Relaxed structures from a DFT study of gaseous HfBr(NMe2)2; name: bromobis(dimethylamido)hafnium

They can include metastable forms and fragments. An ion may have rearranged or come apart. Learned potentials proposed many of the starting structures.

The neutral form of HfBr(NMe2)2 (1 Br, 4 C, 12 H, 1 Hf and 2 N atoms, doublet), relaxed in ωB97X-D3(BJ):
20
pbc="F F F"
Hf -0.869 -0.373 0.593
Br -2.838 -1.218 1.948
C -0.393 2.012 2.281
N 0.01 1.385 1.031
C 0.983 2.163 0.294
H 0.465 2.146 2.966
H -0.855 3.003 2.111
H -1.139 1.389 2.807
H 1.237 1.671 -0.659
H 0.595 3.17 0.051
H 1.921 2.295 0.867
C -0.907 -2.598 -1.365
N -0.134 -1.437 -0.951
C 1.073 -1.252 -1.729
H -1.813 -2.707 -0.741
H -1.241 -2.514 -2.416
H -0.325 -3.534 -1.264
H 0.848 -1.082 -2.799
H 1.645 -0.384 -1.363
H 1.737 -2.135 -1.662

The cation of HfBr(NMe2)2 (1 Br, 4 C, 12 H, 1 Hf and 2 N atoms, charge +1, singlet), relaxed in ωB97X-D3(BJ):
20
pbc="F F F"
Hf -0.44 -0.679 1.044
Br -2.75 -0.933 1.844
C -0.269 1.893 2.164
N 0.143 1.192 0.941
C 0.738 2.069 -0.059
H 0.595 2.375 2.65
H -1.04 2.653 1.956
H -0.708 1.187 2.899
H 1 1.502 -0.962
H 0.027 2.862 -0.344
H 1.65 2.548 0.336
C -1.011 -2.315 -1.629
N -0.202 -1.568 -0.673
C 1.193 -1.361 -1.067
H -2.034 -2.428 -1.243
H -1.054 -1.787 -2.595
H -0.583 -3.317 -1.795
H 1.283 -0.762 -1.988
H 1.748 -0.808 -0.273
H 1.714 -2.323 -1.207

The anion of HfBr(NMe2)2 (1 Br, 4 C, 12 H, 1 Hf and 2 N atoms, charge -1, singlet), relaxed in ωB97X-D3(BJ):
20
pbc="F F F"
Hf -0.995 -0.608 0.902
Br -2.863 -1.35 2.519
C 0.012 1.953 2.275
N -0.096 1.24 1.026
C 0.421 1.989 -0.092
H 1.067 2.187 2.538
H -0.546 2.916 2.259
H -0.396 1.346 3.102
H 0.264 1.434 -1.031
H -0.081 2.975 -0.205
H 1.512 2.191 0.008
C -0.878 -2.242 -1.822
N -0.222 -1.454 -0.812
C 1.2 -1.326 -1.042
H -1.957 -2.319 -1.604
H -0.781 -1.793 -2.835
H -0.467 -3.275 -1.882
H 1.422 -0.791 -1.993
H 1.673 -0.762 -0.219
H 1.711 -2.311 -1.092
